Relaxed point defects in FeTe2 (Pnnm)

Each is one defect in a periodic cell, named by the atoms that it adds and removes. Nearby atoms may have rearranged, and its site needn't be the most stable one. Unless it was free, the lattice is the bulk crystal's, which may come from another functional.

One Fe vacancy (Fe15Te32, charge +2), loosely relaxed in r2SCAN:
47
Lattice="-10.4911 0 0 -5.2455 -6.2451 7.7605 -5.2455 6.2451 7.7605" pbc="T T T"
Te -6.675 0.853 1.949
Te -8.957 -0.916 2.021
Te -3.813 -0.847 1.951
Te -1.53 0.922 2.019
Fe -10.491 0.003 3.807
Te -11.667 -2.255 3.862
Te -6.398 -2.264 3.881
Fe -5.247 -0.001 3.896
Te -9.314 2.261 3.871
Te -4.095 2.262 3.883
Fe -13.107 -3.133 5.833
Fe -7.872 -3.122 5.799
Te -14.283 -0.871 5.826
Te -9.047 -0.872 5.809
Te -11.941 0.866 5.809
Te -6.707 0.869 5.823
Fe -13.109 3.117 5.8
Fe -7.87 3.136 5.839
Te -14.569 -4.018 7.75
Fe -10.489 -6.244 7.758
Te -9.326 -3.98 7.758
Te -11.663 -2.266 7.76
Te -6.411 -2.275 7.759
Fe -10.495 -0.001 7.753
Fe -5.251 0 7.756
Te -14.574 2.271 7.757
Te -9.321 2.26 7.758
Te -11.656 3.984 7.755
Te -6.413 4.022 7.761
Fe -13.117 -3.137 9.678
Fe -7.878 -3.113 9.717
Te -14.284 -0.871 9.688
Te -9.045 -0.861 9.698
Te -11.938 0.861 9.704
Te -6.702 0.874 9.692
Fe -13.106 3.115 9.712
Fe -7.875 3.137 9.679
Te -16.891 -2.261 11.634
Te -11.673 -2.256 11.645
Fe -15.737 0.001 11.619
Te -14.584 2.264 11.631
Fe -10.489 -0.002 11.708
Te -9.313 2.255 11.65
Te -19.45 -0.915 13.496
Te -12.024 0.909 13.494
Te -14.308 -0.853 13.565
Te -17.165 0.854 13.567

One Fe vacancy (Fe15Te32, charge -2), loosely relaxed in r2SCAN:
47
Lattice="-10.4911 0 0 -5.2455 -6.2451 7.7605 -5.2455 6.2451 7.7605" pbc="T T T"
Te -6.699 0.849 1.948
Te -9.003 -0.881 1.976
Te -3.794 -0.847 1.959
Te -1.487 0.882 1.962
Te -11.661 -2.266 3.857
Te -6.423 -2.264 3.881
Fe -10.498 0.004 3.897
Fe -5.255 0 3.897
Te -9.318 2.266 3.861
Te -4.07 2.255 3.876
Fe -13.094 -3.094 5.822
Fe -7.896 -3.113 5.795
Te -14.284 -0.862 5.823
Te -9.054 -0.868 5.81
Te -11.937 0.863 5.819
Te -6.709 0.863 5.829
Fe -13.095 3.107 5.797
Fe -7.892 3.099 5.829
Te -14.517 -3.964 7.756
Te -9.312 -3.979 7.76
Te -11.661 -2.256 7.758
Te -6.406 -2.293 7.754
Fe -10.491 -0.002 7.751
Fe -5.249 -0.003 7.757
Te -14.58 2.285 7.76
Te -9.325 2.253 7.762
Te -11.671 3.987 7.753
Te -6.462 3.975 7.756
Fe -13.094 -3.098 9.692
Fe -7.894 -3.103 9.719
Te -14.283 -0.865 9.689
Te -9.05 -0.857 9.693
Te -11.932 0.853 9.694
Te -6.702 0.865 9.689
Fe -13.083 3.104 9.715
Fe -7.885 3.101 9.687
Te -16.916 -2.259 11.639
Fe -15.739 0 11.62
Fe -10.489 -0.001 11.616
Te -14.557 2.255 11.631
Te -11.668 -2.262 11.659
Te -9.314 2.263 11.651
Te -19.495 -0.874 13.548
Te -11.974 0.875 13.549
Te -14.283 -0.846 13.559
Te -17.187 0.854 13.566
Fe -15.731 0.001 15.518

One Fe vacancy (Fe15Te32, charge +1, atomic moments summing to 1 μB), loosely relaxed in r2SCAN:
47
Lattice="-10.4911 0 0 -5.2455 -6.2451 7.7605 -5.2455 6.2451 7.7605" pbc="T T T"
Te -3.818 -0.87 1.939
Te -6.671 0.874 1.939
Te -8.949 -0.901 2.014
Te -1.54 0.905 2.016
Fe -10.493 0.002 3.806
Te -11.669 -2.264 3.855
Te -6.405 -2.261 3.889
Fe -5.246 0.001 3.881
Te -9.313 2.267 3.861
Te -4.087 2.264 3.891
Fe -13.103 -3.114 5.837
Fe -7.891 -3.108 5.79
Te -14.284 -0.863 5.819
Te -9.043 -0.861 5.809
Te -11.942 0.86 5.811
Te -6.701 0.862 5.818
Fe -13.089 3.108 5.791
Fe -7.876 3.116 5.841
Te -9.331 -3.978 7.741
Te -6.4 -2.282 7.745
Fe -10.491 -0.001 7.74
Te -14.584 2.28 7.741
Te -11.651 3.979 7.742
Te -14.542 -3.997 7.79
Te -11.664 -2.256 7.757
Fe -5.247 0 7.755
Te -9.319 2.255 7.757
Te -6.442 3.997 7.798
Fe -13.098 -3.1 9.695
Fe -7.883 -3.125 9.705
Te -14.284 -0.859 9.694
Te -9.039 -0.863 9.685
Te -11.945 0.863 9.684
Te -6.701 0.86 9.694
Fe -13.103 3.125 9.706
Fe -7.891 3.099 9.697
Te -16.9 -2.261 11.627
Fe -15.738 -0.001 11.624
Te -14.578 2.26 11.631
Te -11.665 -2.266 11.671
Fe -10.492 -0.001 11.681
Te -9.321 2.265 11.675
Te -19.461 -0.902 13.532
Te -12.017 0.899 13.526
Te -14.295 -0.856 13.564
Te -17.18 0.854 13.565
Fe -15.736 0 15.513

One Fe vacancy (Fe15Te32, charge -1, atomic moments summing to 1 μB), relaxed in r2SCAN:
47
Lattice="-10.4911 0 0 -5.2455 -6.2451 7.7605 -5.2455 6.2451 7.7605" pbc="T T T"
Te -3.808 -0.861 1.947
Te -6.684 0.863 1.948
Te -8.977 -0.888 1.998
Te -1.514 0.89 1.998
Fe -10.492 0.001 3.85
Te -11.667 -2.267 3.861
Te -6.418 -2.262 3.885
Fe -5.247 0 3.888
Te -9.316 2.267 3.86
Te -4.075 2.262 3.885
Fe -13.104 -3.109 5.83
Fe -7.901 -3.104 5.79
Te -14.281 -0.862 5.821
Te -9.05 -0.859 5.816
Te -11.933 0.861 5.818
Te -6.703 0.865 5.821
Fe -13.084 3.104 5.79
Fe -7.882 3.11 5.83
Te -9.32 -3.983 7.746
Fe -10.491 0 7.746
Te -11.663 3.982 7.747
Te -14.525 -3.991 7.781
Te -11.664 -2.259 7.757
Te -6.406 -2.285 7.752
Fe -5.247 0 7.753
Te -14.578 2.284 7.753
Te -9.319 2.259 7.758
Te -6.459 3.99 7.782
Fe -13.1 -3.099 9.694
Fe -7.888 -3.118 9.708
Te -14.28 -0.854 9.689
Te -9.049 -0.861 9.698
Te -11.934 0.861 9.697
Te -6.704 0.855 9.689
Fe -13.096 3.118 9.71
Fe -7.884 3.1 9.696
Te -16.913 -2.256 11.631
Fe -15.739 -0.001 11.621
Fe -10.494 -0.001 11.613
Te -14.561 2.254 11.632
Te -11.663 -2.26 11.655
Te -9.321 2.256 11.656
Te -19.495 -0.882 13.547
Te -14.281 -0.843 13.564
Te -17.194 0.846 13.565
Te -11.978 0.884 13.551
Fe -15.738 0 15.517

One Te vacancy (Fe16Te31, charge -2, atomic moments summing to 3.9 μB), loosely relaxed in r2SCAN:
47
Lattice="-10.4911 0 0 -5.2455 -6.2451 7.7605 -5.2455 6.2451 7.7605" pbc="T T T"
Te -9.053 -0.832 1.89
Te -3.792 -0.849 1.943
Te -6.704 0.894 1.912
Te -1.409 0.904 1.91
Te -11.606 -2.214 3.802
Te -6.456 -2.248 3.873
Fe -10.463 0.029 3.86
Fe -5.265 -0.006 3.876
Te -9.312 2.267 3.865
Te -4.077 2.265 3.898
Fe -13.063 -3.072 5.738
Fe -7.905 -3.129 5.794
Te -14.327 -0.854 5.833
Te -9.042 -0.877 5.834
Te -6.714 0.844 5.829
Te -11.952 0.86 5.802
Fe -13.109 3.131 5.827
Fe -7.888 3.105 5.832
Te -9.298 -3.973 7.753
Te -6.255 -2.419 7.753
Te -11.708 -2.271 7.797
Fe -10.524 -0.012 7.759
Fe -5.245 0.021 7.757
Te -9.337 2.24 7.758
Te -14.563 2.254 7.761
Te -6.472 3.938 7.76
Te -11.671 3.992 7.763
Fe -5.339 6.146 7.755
Fe -7.904 -3.129 9.714
Te -14.319 -0.88 9.679
Te -9.04 -0.878 9.686
Te -6.709 0.84 9.692
Te -11.961 0.858 9.708
Fe -13.112 3.13 9.69
Fe -7.89 3.105 9.702
Fe -13.048 -3.067 9.778
Te -16.934 -2.258 11.637
Fe -15.752 -0.008 11.639
Fe -10.475 0.026 11.65
Te -14.559 2.258 11.614
Te -9.357 2.26 11.633
Te -11.64 -2.221 11.702
Te -14.282 -0.858 13.577
Te -19.551 -0.833 13.611
Te -17.183 0.88 13.598
Te -11.912 0.896 13.603
Fe -15.73 0.001 15.518

One Te vacancy (Fe16Te31, charge -4, atomic moments summing to 2 μB), loosely relaxed in r2SCAN:
47
Lattice="-10.4911 0 0 -5.2455 -6.2451 7.7605 -5.2455 6.2451 7.7605" pbc="T T T"
Te -9.085 -0.84 1.873
Te -6.709 0.883 1.907
Te -1.353 0.915 1.865
Te -3.797 -0.851 1.959
Te -11.655 -2.224 3.818
Te -6.451 -2.249 3.874
Fe -10.47 0.023 3.853
Fe -5.277 0.001 3.887
Te -9.305 2.259 3.87
Te -4.063 2.264 3.905
Fe -13.05 -3.076 5.737
Fe -7.894 -3.122 5.801
Te -14.32 -0.885 5.833
Te -9.051 -0.884 5.822
Te -11.944 0.863 5.799
Te -6.701 0.858 5.845
Fe -13.098 3.131 5.831
Fe -7.895 3.105 5.829
Te -9.295 -3.971 7.755
Te -6.254 -2.38 7.759
Te -11.76 -2.275 7.758
Fe -15.718 0.032 7.758
Fe -10.516 -0.011 7.758
Te -14.553 2.256 7.756
Te -9.346 2.253 7.757
Te -6.484 3.943 7.759
Te -11.678 4.008 7.76
Fe -5.384 6.07 7.757
Fe -10.48 6.243 7.757
Fe -7.897 -3.124 9.713
Te -14.318 -0.883 9.682
Te -9.048 -0.882 9.692
Te -11.944 0.865 9.716
Te -6.701 0.859 9.672
Fe -13.102 3.131 9.686
Fe -7.898 3.105 9.686
Fe -13.052 -3.075 9.779
Te -16.942 -2.252 11.639
Fe -15.77 -0.001 11.629
Te -14.553 2.26 11.613
Te -9.305 2.26 11.647
Te -11.655 -2.221 11.696
Fe -10.469 0.025 11.661
Te -14.288 -0.853 13.555
Te -19.578 -0.843 13.641
Te -17.202 0.879 13.61
Te -11.844 0.917 13.649

One Te vacancy (Fe16Te31, charge -1, atomic moments summing to 2.9 μB), loosely relaxed in r2SCAN:
47
Lattice="-10.4911 0 0 -5.2455 -6.2451 7.7605 -5.2455 6.2451 7.7605" pbc="T T T"
Te -3.792 -0.851 1.941
Te -9.058 -0.826 1.892
Te -6.701 0.889 1.926
Te -1.419 0.897 1.915
Te -11.608 -2.214 3.808
Te -6.453 -2.253 3.875
Fe -10.472 0.024 3.868
Fe -5.262 -0.004 3.877
Te -9.338 2.266 3.86
Te -4.074 2.261 3.887
Fe -13.067 -3.074 5.752
Fe -7.903 -3.126 5.798
Te -14.322 -0.851 5.826
Te -9.035 -0.874 5.836
Te -6.713 0.843 5.828
Te -11.956 0.863 5.806
Fe -13.117 3.132 5.821
Fe -7.891 3.108 5.81
Fe -10.489 -6.239 7.757
Te -9.293 -3.976 7.757
Te -6.245 -2.429 7.76
Te -11.675 -2.265 7.799
Fe -15.734 0.01 7.761
Fe -10.518 -0.007 7.759
Te -9.335 2.241 7.754
Te -14.568 2.255 7.759
Te -6.471 3.932 7.756
Te -11.671 3.988 7.761
Fe -5.341 6.145 7.755
Fe -7.901 -3.127 9.716
Te -14.306 -0.866 9.693
Te -9.032 -0.875 9.679
Te -6.707 0.841 9.693
Te -11.959 0.865 9.705
Fe -13.113 3.133 9.691
Fe -7.896 3.103 9.711
Fe -13.04 -3.062 9.777
Te -16.933 -2.255 11.634
Fe -15.749 -0.002 11.64
Fe -10.487 0.015 11.634
Te -14.561 2.267 11.622
Te -9.364 2.254 11.635
Te -11.643 -2.228 11.696
Te -14.285 -0.853 13.58
Te -19.554 -0.833 13.61
Te -17.185 0.879 13.586
Te -11.919 0.892 13.598

One Te vacancy (Fe16Te31, charge -3, atomic moments summing to 2.9 μB), loosely relaxed in r2SCAN:
47
Lattice="-10.4911 0 0 -5.2455 -6.2451 7.7605 -5.2455 6.2451 7.7605" pbc="T T T"
Te -3.797 -0.851 1.946
Te -9.055 -0.837 1.902
Te -6.712 0.889 1.902
Te -1.413 0.905 1.908
Te -11.649 -2.235 3.822
Te -6.442 -2.258 3.874
Fe -10.476 0.024 3.852
Fe -5.273 -0.003 3.88
Te -9.307 2.262 3.868
Te -4.069 2.26 3.908
Fe -13.052 -3.076 5.737
Fe -7.901 -3.124 5.799
Te -14.314 -0.882 5.833
Te -9.049 -0.877 5.817
Te -11.944 0.865 5.804
Te -6.705 0.859 5.841
Fe -13.102 3.132 5.829
Fe -7.893 3.113 5.832
Te -9.308 -3.967 7.756
Te -6.245 -2.418 7.758
Te -11.757 -2.274 7.758
Fe -15.723 0.021 7.758
Fe -10.512 -0.012 7.757
Te -9.34 2.249 7.757
Te -14.558 2.258 7.757
Te -6.47 3.93 7.758
Te -11.671 3.996 7.759
Fe -5.335 6.145 7.757
Fe -10.481 6.242 7.757
Fe -7.903 -3.124 9.715
Te -14.313 -0.882 9.682
Te -9.047 -0.875 9.696
Te -11.944 0.864 9.711
Te -6.704 0.86 9.674
Fe -13.104 3.132 9.686
Fe -7.895 3.113 9.684
Fe -13.052 -3.076 9.779
Te -16.933 -2.258 11.64
Fe -15.765 -0.002 11.635
Te -14.561 2.261 11.609
Te -11.647 -2.234 11.694
Fe -10.475 0.024 11.662
Te -9.307 2.262 11.65
Te -14.29 -0.853 13.567
Te -19.547 -0.837 13.612
Te -17.204 0.887 13.614
Te -11.907 0.904 13.605

One Te vacancy (Fe16Te31, charge -5, atomic moments summing to 1.1 μB), loosely relaxed in r2SCAN:
47
Lattice="-10.4911 0 0 -5.2455 -6.2451 7.7605 -5.2455 6.2451 7.7605" pbc="T T T"
Te -9.089 -0.838 1.854
Te -6.704 0.944 1.912
Te -1.34 0.92 1.868
Te -3.802 -0.851 1.954
Te -11.66 -2.213 3.822
Te -6.46 -2.245 3.865
Fe -10.463 0.03 3.851
Fe -5.272 -0.001 3.885
Te -9.28 2.273 3.853
Te -4.061 2.26 3.908
Fe -13.031 -3.063 5.753
Fe -7.909 -3.124 5.787
Te -14.328 -0.885 5.847
Te -9.056 -0.884 5.82
Te -11.934 0.87 5.796
Te -6.701 0.859 5.831
Fe -13.095 3.126 5.83
Fe -7.894 3.102 5.82
Te -6.271 -2.384 7.747
Fe -5.244 0.034 7.748
Fe -5.411 6.066 7.748
Fe -10.485 -6.238 7.762
Te -9.289 -3.975 7.753
Te -11.755 -2.271 7.798
Fe -10.514 -0.005 7.759
Te -14.55 2.24 7.757
Te -9.34 2.253 7.755
Te -6.487 3.935 7.764
Te -11.685 4.013 7.769
Fe -7.898 -3.129 9.718
Te -14.348 -0.949 9.668
Te -9.045 -0.884 9.685
Te -11.954 0.863 9.723
Te -6.693 0.862 9.678
Fe -13.111 3.127 9.684
Fe -7.901 3.101 9.694
Fe -12.992 -3.041 9.833
Te -16.941 -2.262 11.638
Fe -15.762 -0.022 11.625
Te -14.555 2.245 11.602
Te -11.663 -2.214 11.688
Fe -10.462 0.018 11.652
Te -9.306 2.261 11.656
Te -19.59 -0.855 13.649
Te -14.299 -0.86 13.563
Te -17.187 0.887 13.599
Te -11.85 0.914 13.634

One Te vacancy (Fe16Te31, charge +1, atomic moments summing to 1 μB), loosely relaxed in r2SCAN:
47
Lattice="-10.4911 0 0 -5.2455 -6.2451 7.7605 -5.2455 6.2451 7.7605" pbc="T T T"
Te -9.056 -0.86 1.931
Te -3.803 -0.858 1.934
Te -6.711 0.873 1.909
Te -1.447 0.868 1.937
Te -11.627 -2.246 3.839
Te -6.436 -2.254 3.876
Fe -10.493 0.003 3.88
Fe -5.258 0.002 3.863
Te -9.355 2.258 3.868
Te -4.067 2.264 3.884
Fe -13.042 -3.083 5.76
Fe -7.869 -3.112 5.817
Te -14.284 -0.866 5.793
Te -9.042 -0.859 5.818
Te -11.949 0.857 5.821
Te -6.708 0.854 5.805
Fe -13.109 3.122 5.824
Fe -7.876 3.124 5.801
Fe -10.486 -6.235 7.758
Te -9.308 -3.977 7.752
Te -11.662 -2.255 7.761
Te -6.434 -2.28 7.751
Fe -10.495 -0.004 7.759
Fe -5.248 -0.037 7.758
Te -14.558 2.26 7.757
Te -9.337 2.257 7.757
Te -6.466 3.925 7.758
Te -11.665 3.99 7.759
Fe -5.316 6.141 7.755
Fe -7.868 -3.108 9.696
Te -14.282 -0.863 9.719
Te -9.037 -0.849 9.7
Te -11.949 0.859 9.698
Te -6.704 0.858 9.71
Fe -13.112 3.124 9.693
Fe -7.876 3.121 9.715
Fe -13.048 -3.082 9.756
Te -16.924 -2.252 11.645
Fe -10.492 0.006 11.636
Te -14.554 2.261 11.637
Te -9.355 2.263 11.649
Te -11.635 -2.238 11.672
Fe -15.75 0.003 11.65
Te -19.544 -0.86 13.579
Te -14.291 -0.848 13.58
Te -17.199 0.873 13.604
Te -11.934 0.873 13.579

One interstitial Fe atom (Fe17Te32, charge +2, atomic moments summing to 4.1 μB), loosely relaxed in r2SCAN:
49
Lattice="-10.4911 0 0 -5.2455 -6.2451 7.7605 -5.2455 6.2451 7.7605" pbc="T T T"
Te -9.105 -0.896 1.947
Te -3.788 -0.877 1.967
Te -1.452 0.846 1.956
Te -6.781 0.793 2.13
Te -11.676 -2.267 3.878
Te -6.429 -2.277 3.892
Fe -10.509 -0.009 3.887
Fe -5.243 -0.021 3.906
Te -9.33 2.252 3.89
Te -4.079 2.252 3.874
Fe -13.122 -3.113 5.835
Fe -7.86 -3.134 5.815
Te -9.054 -0.864 5.827
Te -14.31 -0.838 5.817
Te -6.711 0.849 5.833
Te -11.951 0.906 5.793
Fe -13.133 3.129 5.808
Fe -7.871 3.115 5.812
Fe -11.702 -4.259 7.759
Te -9.205 -4.051 7.756
Te -14.605 -3.995 7.754
Te -6.442 -2.249 7.763
Te -11.873 -1.911 7.761
Fe -5.261 -0.004 7.759
Fe -10.492 0.072 7.759
Te -14.58 2.256 7.754
Te -9.314 2.288 7.754
Te -11.696 3.946 7.763
Te -6.435 3.971 7.763
Fe -10.485 6.186 7.758
Fe -5.256 6.233 7.759
Fe -13.13 -3.115 9.68
Fe -7.868 -3.135 9.704
Te -9.051 -0.86 9.69
Te -14.309 -0.835 9.701
Te -11.95 0.911 9.726
Te -6.71 0.854 9.685
Fe -13.144 3.127 9.71
Fe -7.882 3.115 9.706
Te -16.918 -2.277 11.617
Te -11.674 -2.27 11.63
Fe -15.734 -0.02 11.612
Fe -10.51 -0.011 11.631
Te -9.332 2.251 11.636
Te -14.572 2.254 11.655
Te -17.274 0.79 13.388
Te -14.28 -0.884 13.548
Te -19.597 -0.901 13.571
Te -11.945 0.842 13.563

One interstitial Fe atom (Fe17Te32, charge +1, atomic moments summing to 3 μB), loosely relaxed in r2SCAN:
49
Lattice="-10.4911 0 0 -5.2455 -6.2451 7.7605 -5.2455 6.2451 7.7605" pbc="T T T"
Te -9.094 -0.887 1.946
Te -3.785 -0.881 1.974
Te -1.452 0.85 1.957
Te -6.764 0.827 2.13
Te -11.68 -2.258 3.881
Te -6.431 -2.269 3.888
Fe -10.506 -0.004 3.888
Fe -5.241 -0.015 3.907
Te -9.334 2.259 3.895
Te -4.082 2.261 3.874
Fe -13.152 -3.102 5.81
Fe -7.862 -3.135 5.813
Te -9.059 -0.875 5.829
Te -14.317 -0.845 5.816
Te -6.713 0.845 5.835
Te -11.956 0.895 5.799
Fe -13.13 3.129 5.812
Fe -7.866 3.108 5.814
Fe -11.714 -4.315 7.759
Te -14.594 -3.989 7.756
Te -9.232 -4.039 7.756
Te -6.448 -2.257 7.762
Te -11.855 -1.968 7.758
Fe -5.262 -0.004 7.76
Fe -10.495 0.057 7.759
Te -14.58 2.258 7.756
Te -9.316 2.28 7.756
Te -11.695 3.949 7.761
Te -6.435 3.977 7.761
Fe -10.449 6.165 7.757
Fe -5.255 6.236 7.76
Fe -13.155 -3.103 9.706
Fe -7.87 -3.135 9.706
Te -9.057 -0.869 9.689
Te -14.314 -0.843 9.701
Te -11.955 0.9 9.719
Te -6.711 0.85 9.684
Fe -13.138 3.129 9.705
Fe -7.874 3.11 9.703
Te -16.92 -2.269 11.622
Te -11.678 -2.26 11.631
Fe -15.731 -0.014 11.61
Fe -10.507 -0.005 11.63
Te -9.337 2.259 11.627
Te -14.573 2.263 11.651
Te -17.255 0.827 13.387
Te -14.276 -0.888 13.542
Te -19.585 -0.889 13.572
Te -11.945 0.845 13.563

One interstitial Fe atom (Fe17Te32, charge +3, atomic moments summing to 5 μB), loosely relaxed in r2SCAN:
49
Lattice="-10.4911 0 0 -5.2455 -6.2451 7.7605 -5.2455 6.2451 7.7605" pbc="T T T"
Te -9.115 -0.912 1.943
Te -3.742 -0.892 2.03
Te -1.447 0.852 1.957
Te -6.832 0.839 2.181
Te -11.671 -2.263 3.892
Te -6.433 -2.262 3.893
Fe -10.504 -0.007 3.886
Fe -5.245 -0.011 3.904
Te -9.344 2.262 3.886
Te -4.084 2.267 3.861
Fe -13.124 -3.116 5.847
Fe -7.866 -3.132 5.811
Te -9.048 -0.86 5.819
Te -14.31 -0.845 5.822
Te -11.957 0.893 5.792
Te -6.709 0.863 5.842
Fe -13.138 3.123 5.81
Fe -7.876 3.108 5.802
Fe -11.755 -4.333 7.758
Te -14.622 -3.989 7.762
Te -9.225 -4.018 7.763
Te -6.447 -2.244 7.754
Te -11.833 -1.962 7.756
Fe -10.5 0.046 7.759
Fe -5.259 -0.005 7.758
Te -14.579 2.254 7.764
Te -9.311 2.275 7.761
Te -11.692 3.928 7.755
Te -6.429 3.96 7.756
Fe -10.434 6.188 7.759
Fe -5.26 6.235 7.76
Fe -13.118 -3.112 9.671
Fe -7.856 -3.13 9.706
Te -9.047 -0.863 9.698
Te -14.309 -0.844 9.693
Te -11.955 0.893 9.726
Te -6.708 0.859 9.675
Fe -13.129 3.125 9.708
Fe -7.869 3.108 9.715
Te -16.921 -2.265 11.631
Te -11.67 -2.261 11.63
Fe -15.735 -0.013 11.613
Fe -10.502 -0.005 11.632
Te -14.576 2.266 11.649
Te -9.347 2.266 11.625
Te -17.324 0.837 13.337
Te -14.232 -0.889 13.49
Te -19.607 -0.91 13.576
Te -11.938 0.856 13.562

One interstitial Fe atom (Fe17Te32, charge -1, atomic moments summing to 1.1 μB), relaxed in r2SCAN:
49
Lattice="-10.4911 0 0 -5.2455 -6.2451 7.7605 -5.2455 6.2451 7.7605" pbc="T T T"
Te -9.145 -0.948 1.947
Te -3.796 -0.869 1.945
Te -1.456 0.876 1.947
Te -6.603 0.954 1.943
Te -6.435 -2.254 3.87
Te -11.68 -2.241 3.873
Fe -10.498 0.023 3.887
Fe -5.245 -0.014 3.886
Te -9.311 2.265 3.871
Te -4.067 2.252 3.876
Fe -13.105 -3.087 5.805
Fe -7.882 -3.107 5.808
Te -14.3 -0.859 5.824
Te -9.048 -0.854 5.817
Te -11.942 0.864 5.822
Te -6.702 0.858 5.814
Fe -13.128 3.097 5.806
Fe -7.861 3.113 5.808
Fe -10.39 -6.187 7.758
Te -14.503 -4.045 7.758
Te -9.281 -3.951 7.757
Te -11.669 -2.242 7.759
Te -6.445 -2.243 7.759
Fe -10.495 0.005 7.758
Fe -5.255 0.005 7.758
Te -9.3 2.247 7.757
Te -14.568 2.25 7.758
Te -11.723 4.047 7.759
Te -6.466 3.96 7.759
Fe -13.124 6.241 7.762
Fe -5.356 6.193 7.758
Fe -13.107 -3.087 9.712
Fe -7.885 -3.107 9.709
Te -14.298 -0.858 9.692
Te -9.046 -0.854 9.699
Te -11.94 0.866 9.695
Te -6.701 0.858 9.703
Fe -13.13 3.096 9.711
Fe -7.864 3.112 9.708
Te -16.927 -2.254 11.645
Te -11.68 -2.24 11.642
Fe -15.736 -0.014 11.631
Fe -10.497 0.023 11.63
Te -14.559 2.252 11.644
Te -9.311 2.267 11.648
Te -19.635 -0.948 13.571
Te -14.289 -0.871 13.571
Te -11.949 0.874 13.571
Te -17.095 0.953 13.575

One interstitial Te atom (Fe16Te33, charge +2), loosely relaxed in r2SCAN:
49
Lattice="-10.4911 0 0 -5.2455 -6.2451 7.7605 -5.2455 6.2451 7.7605" pbc="T T T"
Te -3.783 -0.87 1.952
Te -1.473 0.87 1.953
Te -6.527 1.057 2.147
Te -9.216 -1.062 2.172
Te -6.412 -2.265 3.895
Te -11.697 -2.248 3.879
Fe -10.53 0.015 3.934
Fe -5.217 -0.006 3.93
Te -9.331 2.273 3.887
Te -4.05 2.254 3.863
Fe -13.114 -3.076 5.786
Fe -7.886 -3.117 5.815
Te -9.048 -0.857 5.829
Te -14.292 -0.849 5.838
Te -11.945 0.86 5.84
Te -6.697 0.869 5.827
Fe -13.132 3.078 5.783
Fe -7.867 3.124 5.814
Fe -10.422 -6.209 7.759
Te -9.303 -3.953 7.762
Te -14.641 -3.851 7.762
Te -11.669 -2.238 7.753
Te -6.488 -2.206 7.754
Fe -10.483 -0.01 7.758
Fe -5.263 0.02 7.758
Te -14.565 2.245 7.762
Te -9.261 2.22 7.764
Te -11.6 3.869 7.755
Te -6.438 3.96 7.755
Te -13.149 6.24 7.759
Fe -5.317 6.219 7.759
Fe -13.104 -3.074 9.73
Fe -7.875 -3.116 9.702
Te -14.291 -0.852 9.678
Te -9.049 -0.861 9.686
Te -11.945 0.858 9.677
Te -6.698 0.865 9.69
Fe -13.125 3.081 9.733
Fe -7.856 3.125 9.705
Te -16.904 -2.261 11.63
Te -11.697 -2.252 11.647
Fe -15.707 -0.004 11.588
Fe -10.53 0.013 11.582
Te -14.542 2.256 11.646
Te -9.331 2.27 11.621
Te -9.216 -1.062 13.345
Te -17.018 1.061 13.37
Te -14.27 -0.864 13.565
Te -11.96 0.876 13.565

One interstitial Te atom (Fe16Te33, charge +4), loosely relaxed in r2SCAN:
49
Lattice="-10.4911 0 0 -5.2455 -6.2451 7.7605 -5.2455 6.2451 7.7605" pbc="T T T"
Fe -5.036 -0.052 0.075
Te -9.09 -0.878 2.015
Te -3.741 -0.86 2.035
Te -1.445 0.9 1.964
Te -6.732 1.003 2.42
Te -11.635 -2.206 3.854
Te -6.445 -2.221 3.917
Fe -10.5 0.033 3.907
Te -9.348 2.306 3.932
Te -4.04 2.29 3.907
Fe -5.191 0.003 3.974
Fe -13.119 -3.085 5.807
Fe -7.883 -3.1 5.821
Te -9.043 -0.834 5.831
Te -11.934 0.89 5.836
Fe -7.863 3.145 5.842
Fe -13.104 3.158 5.823
Te -14.256 -0.828 5.857
Te -6.685 0.884 5.872
Te -12.538 -5.685 7.548
Fe -5.265 -6.217 7.779
Te -9.295 -3.992 7.764
Te -14.717 -3.833 7.81
Te -11.652 -2.253 7.783
Te -6.502 -2.182 7.763
Fe -15.72 0.025 7.75
Fe -10.483 0.014 7.771
Te -9.26 2.234 7.767
Te -14.547 2.291 7.771
Te -11.59 3.913 7.792
Te -6.409 4.003 7.77
Te -6.679 0.884 9.585
Fe -7.879 -3.1 9.719
Te -14.248 -0.829 9.677
Te -9.045 -0.837 9.711
Te -11.938 0.886 9.698
Fe -7.861 3.148 9.699
Fe -13.099 3.158 9.715
Fe -13.112 -3.063 9.763
Fe -15.686 0.01 11.522
Te -16.897 -2.253 11.615
Fe -10.522 0.028 11.635
Te -14.522 2.294 11.618
Te -9.41 2.318 11.583
Te -11.662 -2.223 11.682
Te -17.382 1.054 12.764
Te -9.155 -0.963 13.522
Te -14.266 -0.842 13.565
Te -11.958 0.893 13.588

One interstitial Te atom (Fe16Te33, charge -2), loosely relaxed in r2SCAN:
49
Lattice="-10.4911 0 0 -5.2455 -6.2451 7.7605 -5.2455 6.2451 7.7605" pbc="T T T"
Fe -0.148 0.013 0.048
Fe -4.986 -0.054 0.257
Te -9.082 -0.841 1.959
Te -1.435 0.915 2.006
Te -3.692 -0.876 2.11
Te -6.597 0.989 2.246
Te -11.63 -2.169 3.863
Te -6.459 -2.205 3.911
Fe -10.458 0.066 3.918
Te -9.307 2.314 3.913
Te -4.042 2.3 3.932
Fe -5.201 0.036 4.016
Fe -13.125 -2.94 5.747
Fe -7.893 -3.091 5.846
Te -9.038 -0.841 5.845
Fe -13.102 3.118 5.834
Fe -7.862 3.16 5.834
Te -14.277 -0.797 5.871
Te -11.901 0.897 5.854
Te -6.691 0.897 5.872
Te -11.66 -2.267 7.749
Fe -15.716 0.034 7.742
Te -9.295 -4.004 7.803
Te -14.585 -3.933 7.754
Te -6.44 -2.232 7.782
Fe -10.465 -0.011 7.778
Te -9.25 2.237 7.79
Te -14.556 2.299 7.773
Te -11.61 3.924 7.839
Te -6.476 4.023 7.788
Te -6.645 0.878 9.579
Fe -13.096 -3.078 9.744
Fe -7.883 -3.086 9.745
Te -14.246 -0.853 9.656
Te -9.062 -0.842 9.733
Te -11.949 0.893 9.677
Fe -7.808 3.115 9.713
Fe -13.134 3.16 9.715
Fe -15.6 0.028 11.522
Te -16.899 -2.212 11.649
Fe -10.609 0.032 11.615
Te -14.507 2.3 11.625
Te -9.405 2.329 11.619
Te -11.71 -2.208 11.667
Te -17.456 1.087 12.6
Te -9.344 -1.008 13.555
Te -14.362 -0.809 13.63
Te -12.001 0.892 13.597
Te -17.696 0.335 15.098
